Relaxed structures: Fd-3m La2Zr2O7(110) on R-3m RbLaO2(10-14)

1 cell of La2Zr2O7(110) on 3 of RbLaO2(10-14), with [1-10] along [20-2-1]; the film is strained by +3.5% and +2.1% in the plane and −1.8% along its normal. The learned potential PET-MAD placed the film on the substrate, for up to three pairs of terminations. DFT then relaxed up to 6 Å on each side of the interface, with the rest of the substrate held and the rest of the film rigid, and the same atoms of each slab alone.

The interface (41 La, 112 O, 21 Rb and 20 Zr atoms), relaxed in r2SCAN+rVV10:
194
Lattice="0 7.7844 0 -11.1671 0 0 0 0 51.2" pbc="T T F"
Rb -11.164 4.903 6.826
Rb -7.441 4.903 6.826
Rb -3.719 4.903 6.826
O -9.307 7.276 7.028
O -5.585 7.276 7.028
O -1.862 7.276 7.028
La -7.446 0.943 7.144
La -3.724 0.943 7.144
La -0.002 0.943 7.144
O -9.306 2.611 7.326
O -5.584 2.611 7.326
O -1.861 2.611 7.326
O -11.164 1.218 9.468
O -7.442 1.218 9.468
O -3.72 1.218 9.468
La -9.309 2.841 9.694
La -5.586 2.841 9.694
La -1.864 2.841 9.694
Rb -9.303 6.656 9.762
Rb -5.58 6.656 9.762
Rb -1.858 6.656 9.762
O -7.444 4.396 9.973
O -3.722 4.396 9.973
O 0 4.396 9.973
O -9.306 2.97 12.185
O -5.583 2.97 12.185
O -1.861 2.97 12.185
Rb -7.445 0.664 12.424
Rb -3.722 0.664 12.424
Rb 0 0.664 12.424
La -7.445 4.557 12.424
La -3.722 4.557 12.424
La 0 4.557 12.424
O -9.306 6.144 12.661
O -5.583 6.144 12.661
O -1.861 6.144 12.661
O -7.445 4.75 14.873
O -3.722 4.75 14.873
O 0 4.75 14.873
Rb -9.306 2.445 15.111
Rb -5.583 2.445 15.111
Rb -1.861 2.445 15.111
La -9.306 6.337 15.111
La -5.583 6.337 15.111
La -1.861 6.337 15.111
O -7.445 0.139 15.349
O -3.722 0.139 15.349
O 0 0.139 15.349
O -9.306 6.53 17.561
O -5.583 6.53 17.561
O -1.861 6.53 17.561
La -7.445 0.332 17.799
La -3.722 0.332 17.799
La 0 0.332 17.799
Rb -7.445 4.224 17.799
Rb -3.722 4.224 17.799
Rb 0 4.224 17.799
O -9.306 1.919 18.037
O -5.583 1.919 18.037
O -1.861 1.919 18.037
O -7.448 0.522 20.229
O -3.703 0.519 20.217
O -0.004 0.508 20.254
Rb -9.258 5.996 20.436
Rb -5.641 5.986 20.405
La -9.304 2.065 20.522
La -5.6 2.076 20.478
La -1.853 2.068 20.523
Rb -1.844 5.994 20.52
O -3.668 3.648 20.708
O -7.46 3.669 20.75
O -0.039 3.668 20.811
O -9.323 2.328 22.949
O -5.606 2.316 22.876
Rb -3.984 7.697 22.973
La -7.442 3.934 23.106
La -3.852 3.916 23.119
O -9.267 5.402 23.124
O -5.646 5.391 23.101
O -1.814 2.2 23.2
La -11.04 3.956 23.205
Rb -10.915 7.705 23.184
O -1.896 5.552 23.478
Rb -7.377 7.781 23.834
O -3.295 3.897 25.42
La -1.839 1.768 25.534
Zr -2.017 5.759 25.502
O -3.218 7.475 25.454
O -0.45 4.139 25.73
O -0.49 7.189 25.827
O -11.064 1.785 27.195
O -6.319 1.757 27.297
O -3.242 1.799 27.436
La -4.699 3.727 27.377
O -2.822 5.646 27.427
O -9.627 5.68 27.428
O -5.996 5.686 27.391
La -4.675 7.623 27.402
Zr -10.493 3.806 27.45
Zr -10.501 7.553 27.488
O -8.878 0.207 28.712
O -8.88 3.349 28.685
O -0.601 4.036 28.935
Zr -7.418 1.777 29.048
La -7.562 5.671 29.018
O -0.608 7.326 28.964
La -2.067 1.795 29.334
Zr -2.046 5.67 29.282
O -6.126 0.2 29.576
O -6.133 3.362 29.566
O -3.319 4.067 29.591
O -3.326 7.279 29.575
O -8.437 1.765 31.1
O -3.848 1.782 31.099
O -0.526 1.783 31.1
La -10.32 3.727 31.099
Zr -4.735 3.726 31.101
O -8.945 5.67 31.1
O -5.621 5.669 31.104
O -1.039 5.679 31.1
La -10.319 7.619 31.1
Zr -4.734 7.619 31.099
O -6.139 0.184 32.646
O -3.336 4.077 32.648
O -3.331 7.268 32.65
O -6.131 3.373 32.652
Zr -7.527 1.78 32.973
La -1.944 1.782 32.971
La -7.527 5.673 32.972
Zr -1.944 5.673 32.973
O -8.921 0.189 33.3
O -8.914 3.379 33.297
O -0.555 4.074 33.298
O -0.547 7.264 33.297
O -6.623 1.787 34.845
O -3.361 1.778 34.845
O -0.038 1.777 34.849
Zr -10.318 3.727 34.845
La -4.735 3.727 34.845
O -9.431 5.674 34.844
O -6.11 5.675 34.845
O -2.853 5.657 34.846
Zr -10.319 7.619 34.846
La -4.736 7.619 34.844
O -8.92 0.184 36.393
O -8.915 3.376 36.395
O -0.555 4.076 36.391
O -0.548 7.265 36.397
Zr -7.528 1.781 36.719
La -1.943 1.781 36.717
La -7.528 5.674 36.716
Zr -1.943 5.672 36.719
O -6.139 0.182 37.043
O -6.13 3.372 37.042
O -3.338 4.081 37.046
O -3.33 7.271 37.042
O -8.437 1.765 38.591
O -3.848 1.782 38.59
O -0.526 1.783 38.591
La -10.32 3.727 38.59
Zr -4.735 3.726 38.592
O -8.945 5.67 38.59
O -5.621 5.669 38.595
O -1.039 5.679 38.591
La -10.319 7.619 38.591
Zr -4.734 7.619 38.59
O -6.132 0.202 40.096
O -6.112 3.351 40.118
O -3.306 4.055 40.105
O -3.309 7.29 40.11
La -2.074 1.768 40.348
Zr -2.042 5.673 40.359
Zr -7.424 1.769 40.63
O -0.594 4.054 40.712
La -7.556 5.699 40.671
O -0.605 7.305 40.716
O -8.89 0.222 40.989
O -8.888 3.34 40.967
Zr -10.501 3.818 42.212
O -9.635 5.679 42.242
O -5.925 5.67 42.229
O -2.861 5.662 42.242
Zr -10.535 7.536 42.238
O -6.267 1.775 42.359
O -3.127 1.799 42.351
La -4.735 3.697 42.35
La -4.693 7.622 42.414
O -11.116 1.789 42.47
O -0.563 4.116 43.814
O -0.578 7.131 43.805
Zr -2.133 5.702 44.048
La -1.77 1.998 44.127
O -3.189 3.903 44.363
O -3.321 7.298 44.379

The strained slab of Fd-3m La2Zr2O7(110) alone (20 La, 70 O and 20 Zr atoms), relaxed in r2SCAN+rVV10:
110
Lattice="0 7.7844 0 -11.1671 0 0 0 0 33.6" pbc="T T F"
O -3.196 3.913 7.298
O -3.3 7.318 7.281
La -1.815 1.984 7.523
Zr -2.147 5.712 7.595
O -0.556 4.103 7.816
O -0.57 7.127 7.837
O -0.047 1.78 9.223
O -6.265 1.775 9.3
O -3.191 1.792 9.297
La -4.755 3.694 9.312
La -4.72 7.63 9.253
Zr -10.521 3.813 9.434
O -9.659 5.671 9.438
O -5.957 5.669 9.39
O -2.861 5.665 9.402
Zr -10.552 7.535 9.416
O -8.899 0.223 10.647
O -8.899 3.323 10.662
O -0.617 4.042 10.935
O -0.622 7.304 10.937
Zr -7.438 1.768 11.02
La -7.566 5.693 10.986
La -2.054 1.762 11.267
Zr -2.054 5.667 11.289
O -6.151 0.179 11.536
O -6.138 3.364 11.524
O -3.331 4.058 11.529
O -3.329 7.282 11.527
O -8.446 1.761 13.056
O -3.857 1.778 13.055
O -0.535 1.779 13.056
La -10.329 3.723 13.055
Zr -4.744 3.722 13.057
O -8.954 5.666 13.056
O -5.63 5.665 13.06
O -1.048 5.675 13.056
La -10.328 7.615 13.056
Zr -4.743 7.615 13.055
O -6.148 0.18 14.602
O -6.14 3.369 14.607
O -3.346 4.072 14.604
O -3.341 7.264 14.606
Zr -7.536 1.776 14.929
La -1.953 1.778 14.926
La -7.536 5.669 14.928
Zr -1.953 5.669 14.929
O -8.931 0.185 15.256
O -8.923 3.375 15.252
O -0.564 4.07 15.254
O -0.556 7.26 15.253
O -6.632 1.783 16.801
O -3.37 1.774 16.801
O -0.047 1.773 16.805
Zr -10.327 3.723 16.8
La -4.744 3.723 16.801
O -9.441 5.67 16.8
O -6.119 5.671 16.801
O -2.863 5.654 16.802
Zr -10.328 7.614 16.802
La -4.745 7.615 16.8
O -8.929 0.18 18.349
O -0.565 4.072 18.347
O -8.924 3.372 18.351
O -0.557 7.261 18.353
Zr -7.537 1.777 18.674
La -1.952 1.777 18.673
La -7.537 5.67 18.672
Zr -1.952 5.668 18.674
O -6.148 0.178 18.999
O -6.14 3.368 18.998
O -3.347 4.077 19.002
O -3.339 7.268 18.998
O -8.446 1.761 20.547
O -3.857 1.778 20.546
O -0.535 1.779 20.547
La -10.329 3.723 20.546
Zr -4.744 3.722 20.547
O -8.954 5.666 20.546
O -1.048 5.675 20.547
La -10.328 7.615 20.547
Zr -4.743 7.615 20.546
O -5.63 5.665 20.551
O -6.141 0.198 22.052
O -6.121 3.347 22.074
O -3.315 4.051 22.061
O -3.318 7.286 22.066
La -2.083 1.764 22.303
Zr -2.051 5.669 22.315
Zr -7.433 1.765 22.585
La -7.566 5.695 22.627
O -0.603 4.05 22.668
O -0.614 7.301 22.672
O -8.899 0.217 22.945
O -8.897 3.336 22.923
Zr -10.51 3.814 24.168
O -9.645 5.675 24.198
O -5.934 5.667 24.184
O -2.87 5.658 24.198
Zr -10.544 7.532 24.194
O -6.276 1.771 24.315
O -3.136 1.795 24.307
La -4.745 3.693 24.306
O -11.125 1.785 24.426
La -4.702 7.619 24.37
O -0.572 4.112 25.77
O -0.588 7.127 25.761
Zr -2.143 5.698 26.004
La -1.779 1.994 26.083
O -3.198 3.899 26.318
O -3.33 7.294 26.334
